Relaxed surfaces of MnNi4GeAl2 (R-3m)

Miller indices refer to the conventional cell with roughly a = 4.1 Å, c = 20.0 Å. A slab's termination, or an adsorbate's site, needn't be the most stable one. Unless it was free, the lattice is the bulk crystal's, which may come from another functional.

A (0001) slab (8 Al, 4 Ge, 4 Mn and 16 Ni atoms, net moment 0.3 μB), relaxed in r2SCAN with the first 10 atoms held:
32
Lattice="4.0561 0 0 0 7.0253 0 0 0 27.6824" pbc="T T F"
Ni 0 2.342 12.172
Ni 2.028 5.854 12.172
Al 0 0 12.87
Al 2.028 3.513 12.87
Ni 2.028 1.171 13.841
Ni 0 4.684 13.841
Ge 0 2.342 14.626
Ge 2.028 5.854 14.626
Ni 0 0 15.412
Ni 2.028 3.513 15.412
Ni 0 2.325 7.516
Ge 2.028 3.497 7.898
Ge 0 7.011 7.93
Ni 0 4.667 8.707
Ni 2.028 1.178 8.75
Al 2.028 5.855 9.574
Al 0 2.335 9.784
Ni 2.028 3.557 10.4
Ni 0 6.987 10.373
Mn 2.028 1.161 11.256
Mn 0 4.692 11.265
Al 0 4.683 16.349
Al 2.028 1.18 16.385
Ni 0 2.377 17.071
Ni 2.028 5.829 17.065
Mn 0 0.015 17.911
Mn 2.028 3.507 18.095
Ni 2.028 1.151 18.846
Ni 0 4.712 18.764
Al 0 2.365 19.533
Al 2.028 5.819 19.584
Ni 0 0.022 20.166

A (0001) slab (4 Al, 2 Ge, 2 Mn and 8 Ni atoms), relaxed in r2SCAN with the first 6 atoms held:
16
Lattice="4.0561 0 0 -2.028 3.5127 0 0 0 26.8971" pbc="T T F"
Ni 0 2.342 11.387
Al 0 0 12.085
Ni 2.028 1.171 13.056
Ge 0 2.342 13.841
Ni 0 0 14.626
Al 2.028 1.171 15.597
Ge 0 0 7.21
Ni 2.028 1.171 8.03
Al 0 2.342 8.822
Ni 0 0 9.639
Mn 2.028 1.171 10.49
Ni 0 2.342 16.272
Mn 0 0 17.163
Ni 2.028 1.171 18.123
Al 0 2.342 18.81
Ni 0 0 19.439

A (01-18) slab (24 Al, 12 Ge, 12 Mn and 48 Ni atoms), relaxed in r2SCAN:
96
Lattice="4.0561 0 0 0 23.0347 0 0 0 24.6307" pbc="T T F"
Al 2.028 0.068 7.073
Ge 2.028 2.915 7.099
Mn 2.028 8.711 7.083
Al 2.028 11.585 7.073
Ge 2.028 14.432 7.099
Mn 2.028 20.228 7.083
Al 2.028 5.809 7.193
Al 2.028 17.326 7.193
Ni 0 4.251 7.314
Ni 0 7.137 7.294
Ni 0 15.768 7.314
Ni 0 18.654 7.294
Ni 0 1.557 7.386
Ni 0 10.32 7.399
Ni 0 13.074 7.386
Ni 0 21.838 7.399
Al 0 8.662 9.13
Al 0 20.179 9.13
Ni 2.028 1.486 9.243
Ni 2.028 4.326 9.207
Mn 0 5.793 9.242
Ni 2.028 13.003 9.243
Ni 2.028 15.844 9.207
Mn 0 17.311 9.242
Ge 0 0.096 9.312
Ni 2.028 7.3 9.255
Ni 2.028 10.167 9.299
Ge 0 11.613 9.312
Ni 2.028 18.817 9.255
Ni 2.028 21.684 9.299
Al 0 2.989 9.369
Al 0 14.506 9.369
Al 2.028 5.803 11.212
Ni 0 10.071 11.233
Al 2.028 17.32 11.212
Ni 0 21.588 11.233
Ni 0 1.484 11.279
Mn 2.028 2.977 11.304
Ni 0 7.291 11.304
Ge 2.028 8.686 11.268
Ni 0 13.002 11.279
Mn 2.028 14.494 11.304
Ni 0 18.808 11.304
Ge 2.028 20.203 11.268
Al 2.028 0.105 11.36
Ni 0 4.467 11.374
Al 2.028 11.622 11.36
Ni 0 15.984 11.374
Mn 0 0.059 13.327
Al 0 2.932 13.271
Ni 2.028 7.263 13.327
Ni 2.028 10.087 13.257
Mn 0 11.577 13.327
Al 0 14.449 13.271
Ni 2.028 18.78 13.327
Ni 2.028 21.604 13.257
Ni 2.028 1.552 13.352
Ni 2.028 4.483 13.397
Ge 0 5.868 13.363
Al 0 8.751 13.418
Ni 2.028 13.07 13.352
Ni 2.028 16.001 13.397
Ge 0 17.386 13.363
Al 0 20.268 13.418
Al 2.028 0.048 15.262
Ge 2.028 2.941 15.318
Ni 0 4.387 15.331
Al 2.028 11.565 15.262
Ge 2.028 14.458 15.318
Ni 0 15.904 15.331
Ni 0 1.551 15.388
Ni 0 7.254 15.376
Mn 2.028 8.761 15.388
Ni 0 10.228 15.424
Ni 0 13.068 15.388
Ni 0 18.772 15.376
Mn 2.028 20.278 15.388
Ni 0 21.745 15.424
Al 2.028 5.892 15.501
Al 2.028 17.409 15.501
Ni 2.028 1.48 17.245
Ni 2.028 4.234 17.232
Ni 2.028 12.997 17.245
Ni 2.028 15.751 17.232
Ni 2.028 7.417 17.337
Ni 2.028 10.303 17.317
Ni 2.028 18.934 17.337
Ni 2.028 21.82 17.317
Al 0 8.745 17.438
Al 0 20.263 17.438
Ge 0 0.122 17.531
Mn 0 5.843 17.548
Ge 0 11.639 17.531
Mn 0 17.36 17.548
Al 0 2.969 17.558
Al 0 14.486 17.558

A (11-20) slab (24 Al, 12 Ge, 12 Mn and 48 Ni atoms), relaxed in r2SCAN:
96
Lattice="7.0253 0 0 -2.3418 13.4024 0 0 0 24.4202" pbc="T T F"
Mn 3.513 0 6.989
Ge 1.171 3.351 7.021
Mn -1.171 6.701 6.989
Ge 3.513 10.052 7.021
Al 5.808 1.633 7.084
Al 3.559 5.068 7.084
Al 1.125 8.334 7.084
Al -1.125 11.769 7.084
Ni 1.125 0.896 7.201
Ni 1.216 5.805 7.201
Ni 3.467 7.598 7.201
Ni 3.558 12.506 7.201
Ni 3.484 2.581 7.307
Ni 5.883 4.12 7.307
Ni -1.2 9.282 7.307
Ni 1.2 10.822 7.307
Mn 0 0 9.141
Ni 4.645 0.851 9.136
Ni 4.722 5.85 9.136
Mn 2.342 6.701 9.141
Ni -0.039 7.553 9.136
Ni 0.039 12.551 9.136
Al 2.305 1.62 9.158
Ni -0.026 2.55 9.231
Ge 4.684 3.351 9.192
Ni 2.368 4.152 9.231
Al 0.036 5.081 9.158
Al 4.647 8.321 9.158
Ni 2.315 9.251 9.231
Ge 0 10.052 9.192
Ni 4.71 10.853 9.231
Al 2.378 11.782 9.158
Mn 3.513 0 11.197
Ni 1.167 0.903 11.183
Al 5.838 1.577 11.19
Ni 3.514 2.56 11.196
Ge 1.171 3.351 11.21
Ni 5.853 4.141 11.196
Al 3.529 5.125 11.19
Ni 1.175 5.798 11.183
Mn -1.171 6.701 11.197
Ni 3.508 7.604 11.183
Al 1.155 8.278 11.19
Ni -1.17 9.261 11.196
Ge 3.513 10.052 11.21
Ni 1.17 10.842 11.196
Al -1.155 11.826 11.19
Ni 3.517 12.499 11.183
Mn 0 0 13.224
Ni 4.679 0.903 13.237
Al 2.326 1.577 13.23
Ni 0.001 2.56 13.224
Ge 4.684 3.351 13.211
Ni 2.34 4.141 13.224
Al 0.016 5.125 13.23
Ni 4.688 5.798 13.237
Mn 2.342 6.701 13.224
Ni -0.004 7.604 13.237
Al 4.668 8.278 13.23
Ni 2.343 9.261 13.224
Ge 0 10.052 13.211
Ni 4.682 10.842 13.224
Al 2.358 11.826 13.23
Ni 0.004 12.499 13.237
Ni 3.486 2.55 15.189
Ge 1.171 3.351 15.229
Ni 5.881 4.152 15.189
Ni -1.197 9.251 15.189
Ge 3.513 10.052 15.229
Ni 1.197 10.853 15.189
Mn 3.513 0 15.279
Ni 1.132 0.851 15.284
Al 5.818 1.62 15.262
Al 3.549 5.081 15.262
Ni 1.209 5.85 15.284
Mn -1.171 6.701 15.279
Ni 3.474 7.553 15.284
Al 1.134 8.321 15.262
Al -1.134 11.782 15.262
Ni 3.551 12.551 15.284
Ni -0.029 2.581 17.113
Ni 2.371 4.12 17.113
Ni 2.313 9.282 17.113
Ni 4.712 10.822 17.113
Ni 4.638 0.896 17.219
Ni 4.729 5.805 17.219
Ni -0.046 7.598 17.219
Ni 0.046 12.506 17.219
Al 2.296 1.633 17.336
Al 0.046 5.068 17.336
Al 4.638 8.334 17.336
Al 2.388 11.769 17.336
Mn 0 0 17.431
Ge 4.684 3.351 17.399
Mn 2.342 6.701 17.431
Ge 0 10.052 17.399

A (01-15) slab (16 Al, 8 Ge, 8 Mn and 32 Ni atoms), relaxed in r2SCAN:
64
Lattice="4.0561 0 0 0 17.7967 0 0 0 24.8613" pbc="T T F"
Mn 0 17.716 7.098
Ni 2.028 16.313 7.64
Ni 0 7.359 7.675
Al 0 14.998 7.806
Al 2.028 6.101 7.874
Ge 2.028 3.285 8.345
Ni 0 4.618 8.269
Ni 2.028 13.562 8.283
Ge 0 12.209 8.379
Al 2.028 0.548 8.941
Ni 0 2.009 8.876
Al 0 9.445 8.931
Ni 2.028 10.975 8.943
Ni 2.028 8.172 9.313
Ni 0 17.009 9.467
Mn 0 6.606 9.789
Mn 2.028 15.497 9.822
Ni 2.028 5.107 10.124
Ni 0 14.042 10.104
Al 0 3.864 10.549
Al 2.028 12.763 10.569
Ni 2.028 2.347 10.76
Ni 0 11.224 10.789
Ge 0 0.988 11.095
Ge 2.028 9.86 11.076
Ni 2.028 17.453 11.419
Ni 0 8.546 11.455
Al 2.028 7.07 11.622
Al 0 15.946 11.699
Ni 0 5.801 12.139
Ni 2.028 14.672 12.155
Mn 2.028 4.285 12.44
Mn 0 13.165 12.422
Ni 0 2.779 12.706
Ni 2.028 11.65 12.722
Al 2.028 1.505 13.162
Al 0 10.38 13.24
Ni 0 -0.002 13.442
Ni 2.028 8.904 13.406
Ge 0 7.59 13.785
Ge 2.028 16.463 13.766
Ni 2.028 6.227 14.072
Ni 0 15.104 14.101
Al 0 4.688 14.293
Al 2.028 13.587 14.312
Ni 0 12.343 14.737
Ni 2.028 3.408 14.757
Mn 0 1.954 15.039
Mn 2.028 10.844 15.073
Ni 2.028 0.441 15.394
Ni 0 9.279 15.549
Ni 0 6.475 15.918
Al 2.028 8.006 15.93
Al 0 16.903 15.92
Ni 2.028 15.441 15.985
Ge 2.028 5.242 16.482
Ge 0 14.166 16.516
Ni 0 3.889 16.579
Ni 2.028 12.833 16.592
Al 0 11.35 16.987
Al 2.028 2.453 17.055
Ni 0 1.138 17.222
Ni 2.028 10.092 17.187
Mn 2.028 17.532 17.763
